Relaxed structures from a DFT study of NH adsorbed on α-cristobalite SiO2(101) with 4.9 single silanols per nm²

They can include metastable forms and reference structures, such as a clean host or a free molecule. Learned potentials proposed many of the starting structures, and made any amorphous part.

A slab (H17NO64Si32), relaxed in r2SCAN+rVV10 with the first 40 atoms held:
114
Lattice="12.8567 0 0 -2.0524 12.6918 0 0 0 25" pbc="T T F"
H 7.08 2.814 5
H 3.353 5.987 5
H -0.375 9.16 5
H 8.755 12.333 5
H 1.73 0.184 5.474
H 10.859 3.357 5.474
H 7.132 6.53 5.474
H 3.405 9.703 5.474
O 5.86 1.102 6.332
O 2.133 4.275 6.332
O 11.262 7.448 6.332
O 7.535 10.621 6.332
Si 6.589 2.542 6.355
Si 2.862 5.715 6.355
Si -0.866 8.888 6.355
Si 8.264 12.061 6.355
Si 2.254 0.294 6.843
O 9.267 0.518 6.773
Si 11.383 3.467 6.843
O 5.539 3.691 6.773
Si 7.656 6.64 6.843
O 1.812 6.864 6.773
Si 3.929 9.813 6.843
O 10.941 10.037 6.773
O 0 2.816 6.898
O 9.129 5.989 6.898
O 5.402 9.162 6.898
O 1.675 12.335 6.898
Si 5.232 0.017 7.345
O 2.383 1.84 7.29
Si 1.505 3.19 7.345
O 11.512 5.013 7.29
Si 10.634 6.363 7.345
O 7.785 8.186 7.29
Si 6.907 9.536 7.345
O 4.058 11.358 7.29
O 7.806 2.577 7.414
O 4.078 5.75 7.414
O 0.351 8.923 7.414
O 9.48 12.096 7.414
Si 9.102 1.715 7.857
O 10.407 2.671 7.865
Si 5.378 4.891 7.852
O 6.679 5.848 7.864
Si 1.652 8.065 7.857
O 2.953 9.022 7.863
Si 10.777 11.239 7.851
O -0.771 12.188 7.866
O 5.263 0.674 8.816
O 1.539 3.844 8.819
O 10.674 6.981 8.831
O 6.87 10.19 8.823
O 5.192 4.303 9.344
O 10.556 10.672 9.346
O 8.899 1.135 9.353
O 1.481 7.509 9.366
Si 4.522 0.461 10.223
O 0.137 2.136 10.214
O 9.231 5.283 10.235
O 5.526 8.44 10.243
Si 0.873 3.578 10.258
Si 10.009 6.704 10.269
Si 6.281 9.873 10.287
O 1.843 11.669 10.261
O 3.407 1.623 10.429
O -0.168 4.763 10.596
O 8.989 7.905 10.604
O 5.271 11.033 10.81
Si 9.43 1.312 10.872
Si 5.66 4.463 10.886
Si 1.943 7.704 10.91
Si 11.079 10.846 10.869
O 10.921 0.72 11.023
O -0.297 10.234 11.021
O 7.144 3.879 11.122
O 3.42 7.107 11.168
Si 12.447 1.099 11.339
O 9.521 2.871 11.282
O 5.756 6.019 11.307
O 2.047 9.262 11.323
O 7.503 9.907 11.341
O -1.637 12.404 11.283
O 5.629 0.8 11.391
O 2.016 3.617 11.405
Si 8.691 4.251 11.373
O 11.158 6.739 11.407
Si 4.978 7.428 11.395
Si 1.218 10.646 11.368
Si 3.308 2.675 11.674
Si 8.794 9.037 11.744
O 4.604 3.637 11.793
Si -0.371 5.881 11.754
O 0.894 6.884 11.831
O 10.073 10.024 11.833
O 8.483 0.488 11.883
Si 5.43 11.946 12.148
N 3.835 12.583 12.494
O -0.248 1.801 12.803
O 8.901 4.944 12.834
O 5.272 8.119 12.849
O 1.328 11.402 12.805
H 2.265 11.691 12.926
H 3.072 0.887 13.021
O 3.03 1.853 13.054
H 0.627 1.729 13.204
H 9.798 4.889 13.191
O -0.701 5.155 13.173
H 6.168 7.968 13.185
O 8.425 8.329 13.164
H 5.898 0.507 13.306
H -0.339 4.274 13.314
H 8.828 7.474 13.35
H 5.615 10.193 13.494
O 5.842 11.131 13.477

A slab (H17NO64Si32), relaxed in r2SCAN+rVV10 with the first 40 atoms held:
114
Lattice="12.8567 0 0 -2.0524 12.6918 0 0 0 25" pbc="T T F"
H 7.08 2.814 5
H 3.353 5.987 5
H -0.375 9.16 5
H 8.755 12.333 5
H 1.73 0.184 5.474
H 10.859 3.357 5.474
H 7.132 6.53 5.474
H 3.405 9.703 5.474
O 5.86 1.102 6.332
O 2.133 4.275 6.332
O 11.262 7.448 6.332
O 7.535 10.621 6.332
Si 6.589 2.542 6.355
Si 2.862 5.715 6.355
Si -0.866 8.888 6.355
Si 8.264 12.061 6.355
Si 2.254 0.294 6.843
O 9.267 0.518 6.773
Si 11.383 3.467 6.843
O 5.539 3.691 6.773
Si 7.656 6.64 6.843
O 1.812 6.864 6.773
Si 3.929 9.813 6.843
O 10.941 10.037 6.773
O 0 2.816 6.898
O 9.129 5.989 6.898
O 5.402 9.162 6.898
O 1.675 12.335 6.898
Si 5.232 0.017 7.345
O 2.383 1.84 7.29
Si 1.505 3.19 7.345
O 11.512 5.013 7.29
Si 10.634 6.363 7.345
O 7.785 8.186 7.29
Si 6.907 9.536 7.345
O 4.058 11.358 7.29
O 7.806 2.577 7.414
O 4.078 5.75 7.414
O 0.351 8.923 7.414
O 9.48 12.096 7.414
Si 9.102 1.716 7.857
O 10.407 2.67 7.865
Si 5.378 4.891 7.852
O 6.679 5.848 7.864
Si 1.652 8.065 7.858
O 2.953 9.022 7.863
Si 10.777 11.239 7.851
O -0.771 12.188 7.866
O 5.261 0.675 8.816
O 1.542 3.846 8.817
O 10.673 6.981 8.831
O 6.869 10.189 8.823
O 5.191 4.303 9.345
O 10.557 10.675 9.348
O 8.898 1.137 9.353
O 1.481 7.51 9.368
Si 4.522 0.461 10.223
O 0.137 2.136 10.207
O 9.228 5.284 10.235
O 5.523 8.441 10.246
Si 0.873 3.578 10.254
Si 10.008 6.705 10.269
Si 6.279 9.873 10.287
O 1.846 11.667 10.263
O 3.405 1.621 10.431
O -0.17 4.764 10.587
O 8.99 7.907 10.604
O 5.269 11.034 10.811
Si 9.429 1.314 10.872
Si 5.658 4.464 10.887
Si 1.94 7.703 10.914
Si 11.077 10.85 10.871
O 10.92 0.725 11.022
O -0.299 10.239 11.025
O 7.142 3.881 11.125
O 3.417 7.109 11.173
Si 12.446 1.105 11.336
O 9.518 2.873 11.284
O 5.752 6.02 11.309
O 2.042 9.261 11.329
O 7.501 9.909 11.341
O -1.64 12.408 11.288
O 5.63 0.802 11.389
O 2.013 3.617 11.404
Si 8.688 4.253 11.373
O 11.157 6.737 11.407
Si 4.976 7.429 11.398
Si 1.217 10.648 11.372
Si 3.305 2.675 11.674
Si 8.793 9.039 11.744
O 4.601 3.637 11.793
Si -0.374 5.876 11.751
O 0.891 6.88 11.832
O 10.071 10.026 11.835
O 8.485 0.488 11.884
Si 5.428 11.948 12.148
N 3.835 12.587 12.493
O -0.248 1.818 12.796
O 8.9 4.948 12.834
O 1.328 11.408 12.807
O 5.272 8.12 12.851
H 2.266 11.698 12.926
H 3.066 0.888 13.023
O 3.026 1.855 13.055
H 0.626 1.747 13.2
H 9.798 4.894 13.189
O -0.704 5.137 13.163
H 6.169 7.973 13.184
O 8.423 8.33 13.163
H 5.899 0.513 13.304
H -0.368 4.242 13.281
H 8.823 7.473 13.347
H 5.609 10.194 13.496
O 5.838 11.132 13.478

A slab (H17NO64Si32), relaxed in r2SCAN+rVV10 with the first 40 atoms held:
114
Lattice="12.8567 0 0 -2.0524 12.6918 0 0 0 25" pbc="T T F"
H 7.08 2.814 5
H 3.353 5.987 5
H -0.375 9.16 5
H 8.755 12.333 5
H 1.73 0.184 5.474
H 10.859 3.357 5.474
H 7.132 6.53 5.474
H 3.405 9.703 5.474
O 5.86 1.102 6.332
O 2.133 4.275 6.332
O 11.262 7.448 6.332
O 7.535 10.621 6.332
Si 6.589 2.542 6.355
Si 2.862 5.715 6.355
Si -0.866 8.888 6.355
Si 8.264 12.061 6.355
Si 2.254 0.294 6.843
O 9.267 0.518 6.773
Si 11.383 3.467 6.843
O 5.539 3.691 6.773
Si 7.656 6.64 6.843
O 1.812 6.864 6.773
Si 3.929 9.813 6.843
O 10.941 10.037 6.773
O 0 2.816 6.898
O 9.129 5.989 6.898
O 5.402 9.162 6.898
O 1.675 12.335 6.898
Si 5.232 0.017 7.345
O 2.383 1.84 7.29
Si 1.505 3.19 7.345
O 11.512 5.013 7.29
Si 10.634 6.363 7.345
O 7.785 8.186 7.29
Si 6.907 9.536 7.345
O 4.058 11.358 7.29
O 7.806 2.577 7.414
O 4.078 5.75 7.414
O 0.351 8.923 7.414
O 9.48 12.096 7.414
Si 10.774 11.237 7.848
Si 9.109 1.719 7.854
O 10.408 2.677 7.863
Si 5.378 4.892 7.858
O 6.68 5.847 7.862
Si 1.65 8.065 7.855
O 2.951 9.023 7.863
O -0.772 12.185 7.867
O 5.228 0.605 8.845
O 1.535 3.853 8.812
O 10.663 7.013 8.819
O 6.937 10.185 8.819
O 10.521 10.665 9.335
O 8.945 1.154 9.361
O 5.197 4.332 9.364
O 1.467 7.503 9.36
O 0.16 2.154 10.241
O 9.196 5.354 10.223
O 5.445 8.557 10.233
Si 4.624 0.471 10.331
Si 0.884 3.603 10.261
Si 9.986 6.767 10.256
Si 6.26 9.957 10.258
O 1.767 11.769 10.507
O 3.637 1.714 10.601
O -0.173 4.781 10.59
O 8.967 7.975 10.587
O 5.267 11.187 10.586
Si 9.448 1.381 10.888
Si 5.669 4.567 10.9
Si 1.926 7.708 10.902
Si 11.041 10.845 10.855
O -0.352 10.177 10.978
O 10.927 0.793 11.133
O 7.139 3.952 11.153
O 5.795 6.141 11.246
O 3.405 7.119 11.153
O -1.641 12.402 11.247
O 9.526 2.949 11.26
O 2.023 9.273 11.301
O 5.849 0.535 11.387
Si 12.485 1.118 11.377
O 2.045 3.68 11.38
Si 8.689 4.323 11.374
O 11.142 6.777 11.387
Si 4.95 7.509 11.374
O 7.416 9.957 11.39
Si 1.131 10.611 11.433
Si -0.397 5.906 11.738
Si 8.732 9.085 11.743
Si 5.082 12.311 11.738
Si 3.354 2.807 11.772
O 0.877 6.898 11.832
O 10.006 10.08 11.837
O 8.427 0.578 11.851
O 4.618 3.817 11.873
O -0.116 1.787 12.839
O 8.929 5.022 12.829
O 5.185 8.203 12.833
O 1.023 11.069 13.003
H 0.811 1.81 13.126
O 2.983 2.046 13.148
H 9.836 4.974 13.163
O -0.755 5.183 13.153
H 6.09 8.154 13.173
O 8.378 8.348 13.152
H 4.999 10.653 13.248
O 4.749 11.58 13.158
H 3.334 1.117 13.258
H -0.356 4.325 13.332
H 8.729 7.461 13.288
H 2.765 11.895 13.515
N 1.776 12.158 13.571
H 1.533 12.075 14.556

A slab (H17NO64Si32, net moment 2 μB), relaxed in r2SCAN+rVV10 with the first 40 atoms held:
114
Lattice="12.8567 0 0 -2.0524 12.6918 0 0 0 25" pbc="T T F"
H 7.08 2.814 5
H 3.353 5.987 5
H -0.375 9.16 5
H 8.755 12.333 5
H 1.73 0.184 5.474
H 10.859 3.357 5.474
H 7.132 6.53 5.474
H 3.405 9.703 5.474
O 5.86 1.102 6.332
O 2.133 4.275 6.332
O 11.262 7.448 6.332
O 7.535 10.621 6.332
Si 6.589 2.542 6.355
Si 2.862 5.715 6.355
Si -0.866 8.888 6.355
Si 8.264 12.061 6.355
Si 2.254 0.294 6.843
O 9.267 0.518 6.773
Si 11.383 3.467 6.843
O 5.539 3.691 6.773
Si 7.656 6.64 6.843
O 1.812 6.864 6.773
Si 3.929 9.813 6.843
O 10.941 10.037 6.773
O 0 2.816 6.898
O 9.129 5.989 6.898
O 5.402 9.162 6.898
O 1.675 12.335 6.898
Si 5.232 0.017 7.345
O 2.383 1.84 7.29
Si 1.505 3.19 7.345
O 11.512 5.013 7.29
Si 10.634 6.363 7.345
O 7.785 8.186 7.29
Si 6.907 9.536 7.345
O 4.058 11.358 7.29
O 7.806 2.577 7.414
O 4.078 5.75 7.414
O 0.351 8.923 7.414
O 9.48 12.096 7.414
Si 9.106 1.72 7.853
O 10.408 2.675 7.863
Si 5.377 4.891 7.852
O 6.679 5.848 7.863
Si 1.649 8.064 7.852
O 2.953 9.018 7.864
Si 10.781 11.238 7.852
O -0.775 12.195 7.863
O 5.248 0.663 8.819
O 1.528 3.836 8.822
O 10.663 7.011 8.819
O 6.903 10.163 8.837
O 5.19 4.303 9.345
O 1.437 7.484 9.344
O 8.926 1.156 9.357
O 10.602 10.666 9.354
O 0.064 2.182 10.236
O 9.175 5.362 10.215
O 1.745 11.694 10.244
Si 4.574 0.424 10.259
Si 0.85 3.598 10.26
Si 9.977 6.768 10.251
O 5.443 8.548 10.307
Si 6.244 9.954 10.296
O 3.551 1.632 10.584
O -0.169 4.806 10.588
O 8.967 7.984 10.577
O 5.263 11.186 10.645
Si 9.395 1.387 10.892
Si 5.656 4.529 10.88
Si 1.917 7.691 10.877
Si 11.075 10.887 10.889
O 7.13 3.927 11.142
O 3.38 7.054 11.099
O 10.862 0.771 11.157
O 5.772 6.099 11.229
O 2.053 9.257 11.241
O -0.313 10.281 11.156
O 9.52 2.957 11.252
O -1.675 12.454 11.258
O 5.732 0.464 11.383
Si 12.412 1.144 11.38
O 2.006 3.618 11.392
Si 8.673 4.325 11.364
O 11.125 6.779 11.391
Si 4.912 7.458 11.391
O 7.424 9.954 11.41
Si 1.241 10.644 11.381
Si 3.329 2.752 11.737
Si -0.406 5.92 11.742
Si 8.756 9.096 11.733
O 8.337 0.628 11.847
O 4.602 3.745 11.827
O 0.859 6.923 11.833
O 10.014 10.105 11.832
Si 5.009 12.323 11.78
O -0.202 1.826 12.841
O 8.905 5.035 12.817
O 1.491 11.311 12.846
O 5.045 8.051 12.893
H 0.709 1.79 13.166
O 2.976 2.028 13.153
H 9.809 4.983 13.159
O -0.759 5.19 13.154
H 8.725 7.426 13.232
H 5.934 8.201 13.231
O 8.477 8.356 13.163
H 2.397 11.256 13.184
O 4.639 11.683 13.217
H 3.4 1.184 13.342
H -0.378 4.32 13.314
H 5.318 11.2 13.718
N 6.819 10.385 14.553
H 7.726 9.93 14.757

A slab (H17NO64Si32), relaxed in r2SCAN+rVV10 with the first 40 atoms held:
114
Lattice="12.8567 0 0 -2.0524 12.6918 0 0 0 25" pbc="T T F"
H 7.08 2.814 5
H 3.353 5.987 5
H -0.375 9.16 5
H 8.755 12.333 5
H 1.73 0.184 5.474
H 10.859 3.357 5.474
H 7.132 6.53 5.474
H 3.405 9.703 5.474
O 5.86 1.102 6.332
O 2.133 4.275 6.332
O 11.262 7.448 6.332
O 7.535 10.621 6.332
Si 6.589 2.542 6.355
Si 2.862 5.715 6.355
Si -0.866 8.888 6.355
Si 8.264 12.061 6.355
Si 2.254 0.294 6.843
O 9.267 0.518 6.773
Si 11.383 3.467 6.843
O 5.539 3.691 6.773
Si 7.656 6.64 6.843
O 1.812 6.864 6.773
Si 3.929 9.813 6.843
O 10.941 10.037 6.773
O 0 2.816 6.898
O 9.129 5.989 6.898
O 5.402 9.162 6.898
O 1.675 12.335 6.898
Si 5.232 0.017 7.345
O 2.383 1.84 7.29
Si 1.505 3.19 7.345
O 11.512 5.013 7.29
Si 10.634 6.363 7.345
O 7.785 8.186 7.29
Si 6.907 9.536 7.345
O 4.058 11.358 7.29
O 7.806 2.577 7.414
O 4.078 5.75 7.414
O 0.351 8.923 7.414
O 9.48 12.096 7.414
Si 9.103 1.718 7.853
O 10.408 2.673 7.865
Si 5.38 4.892 7.85
O 6.681 5.849 7.863
Si 1.652 8.066 7.85
O 2.953 9.021 7.864
Si 10.778 11.236 7.855
O -0.775 12.192 7.864
O 5.234 0.657 8.827
O 1.509 3.818 8.833
O 10.668 7.008 8.822
O 6.944 10.186 8.818
O 8.887 1.151 9.348
O 5.2 4.32 9.349
O 1.474 7.484 9.35
O 10.578 10.649 9.346
O 9.278 5.291 10.227
O 5.498 8.511 10.217
Si 4.599 0.416 10.29
O 0.119 2.15 10.324
Si 0.898 3.563 10.3
Si 10.002 6.737 10.259
Si 6.278 9.931 10.259
O 1.763 11.691 10.279
O 8.953 7.91 10.607
O 5.257 11.128 10.604
O 3.589 1.623 10.658
O -0.134 4.76 10.671
Si 9.415 1.315 10.872
Si 5.713 4.536 10.871
Si 1.98 7.703 10.873
Si 11.071 10.831 10.88
O 10.883 0.677 11.023
O 7.183 3.911 11.089
O 3.448 7.084 11.118
O -0.309 10.211 11.077
O 5.842 6.103 11.24
O 9.551 2.876 11.285
O 2.084 9.263 11.254
O -1.673 12.383 11.288
O 5.787 0.436 11.385
Si 12.407 1.072 11.409
O 2.088 3.625 11.391
Si 8.728 4.261 11.361
O 11.171 6.787 11.385
Si 4.995 7.47 11.357
O 7.441 9.935 11.383
Si 1.219 10.626 11.38
Si -0.357 5.95 11.734
Si 8.745 9.05 11.744
O 8.377 0.536 11.839
Si 3.413 2.771 11.791
O 4.675 3.776 11.843
O 0.94 6.902 11.832
O 10.037 10.015 11.825
Si 5.038 12.25 11.755
O 8.927 4.969 12.819
O 5.211 8.155 12.821
O 12.59 1.626 12.907
O 1.344 11.262 12.867
H -0.182 2.589 13.108
H 9.819 4.913 13.185
O -0.716 5.329 13.223
H 6.117 8.127 13.161
O 8.38 8.332 13.162
H 2.233 11.411 13.209
O 4.693 11.53 13.171
O 3.246 2.162 13.28
H 8.727 7.445 13.307
H 5.012 10.631 13.303
H 2.639 1.424 13.392
H 1.094 4.576 13.62
N 0.128 4.257 13.707
H -0.069 4.264 14.705

A slab (H17NO64Si32, net moment 2 μB), relaxed in r2SCAN+rVV10 with the first 40 atoms held:
114
Lattice="12.8567 0 0 -2.0524 12.6918 0 0 0 25" pbc="T T F"
H 7.08 2.814 5
H 3.353 5.987 5
H -0.375 9.16 5
H 8.755 12.333 5
H 1.73 0.184 5.474
H 10.859 3.357 5.474
H 7.132 6.53 5.474
H 3.405 9.703 5.474
O 5.86 1.102 6.332
O 2.133 4.275 6.332
O 11.262 7.448 6.332
O 7.535 10.621 6.332
Si 6.589 2.542 6.355
Si 2.862 5.715 6.355
Si -0.866 8.888 6.355
Si 8.264 12.061 6.355
Si 2.254 0.294 6.843
O 9.267 0.518 6.773
Si 11.383 3.467 6.843
O 5.539 3.691 6.773
Si 7.656 6.64 6.843
O 1.812 6.864 6.773
Si 3.929 9.813 6.843
O 10.941 10.037 6.773
O 0 2.816 6.898
O 9.129 5.989 6.898
O 5.402 9.162 6.898
O 1.675 12.335 6.898
Si 5.232 0.017 7.345
O 2.383 1.84 7.29
Si 1.505 3.19 7.345
O 11.512 5.013 7.29
Si 10.634 6.363 7.345
O 7.785 8.186 7.29
Si 6.907 9.536 7.345
O 4.058 11.358 7.29
O 7.806 2.577 7.414
O 4.078 5.75 7.414
O 0.351 8.923 7.414
O 9.48 12.096 7.414
Si 9.108 1.721 7.847
Si 10.775 11.237 7.85
O 10.408 2.679 7.862
Si 5.377 4.89 7.852
O 6.678 5.848 7.863
Si 1.651 8.066 7.856
O 2.954 9.02 7.864
O -0.775 12.188 7.865
O 5.265 0.636 8.834
O 1.532 3.835 8.822
O 10.662 7.015 8.819
O 6.905 10.167 8.832
O 8.941 1.146 9.345
O 5.192 4.291 9.341
O 10.532 10.666 9.339
O 1.469 7.511 9.365
O 0.104 2.158 10.242
O 9.169 5.373 10.213
Si 4.59 0.398 10.277
Si 0.873 3.584 10.268
Si 9.977 6.775 10.253
O 5.454 8.555 10.316
Si 6.251 9.965 10.291
O 1.724 11.691 10.253
O 3.586 1.625 10.588
O -0.154 4.785 10.604
O 8.97 7.99 10.588
O 5.265 11.194 10.63
Si 9.428 1.395 10.869
Si 5.667 4.514 10.874
Si 1.922 7.713 10.909
Si 11.052 10.854 10.86
O -0.34 10.206 11.008
O 10.887 0.768 11.143
O 7.143 3.915 11.131
O 9.553 2.967 11.214
O 5.774 6.088 11.207
O 3.392 7.103 11.172
O -1.658 12.415 11.248
O 2.027 9.272 11.322
O 5.734 0.409 11.422
Si 12.443 1.115 11.377
O 2.035 3.608 11.394
Si 8.686 4.32 11.353
O 11.132 6.768 11.386
Si 4.946 7.458 11.399
O 7.432 9.984 11.399
Si 1.172 10.646 11.368
Si 3.353 2.735 11.745
Si -0.401 5.91 11.744
Si 8.741 9.101 11.745
O 8.359 0.657 11.824
O 4.621 3.737 11.835
O 0.865 6.912 11.839
O 10.02 10.084 11.844
Si 5.054 12.325 11.777
O -0.173 1.785 12.843
O 8.916 5 12.818
O 1.293 11.383 12.807
O 5.175 8.029 12.909
H 0.737 1.747 13.171
O 3.007 1.993 13.152
H 9.822 4.957 13.154
O -0.76 5.191 13.161
H 6.096 8.131 13.185
O 8.376 8.367 13.154
O 4.861 11.665 13.246
H 3.369 1.108 13.284
H -0.36 4.333 13.34
H 8.749 7.493 13.312
H 1.741 10.871 13.51
H 5.651 11.547 13.778
H 3.717 9.075 14.033
N 2.882 9.637 14.283
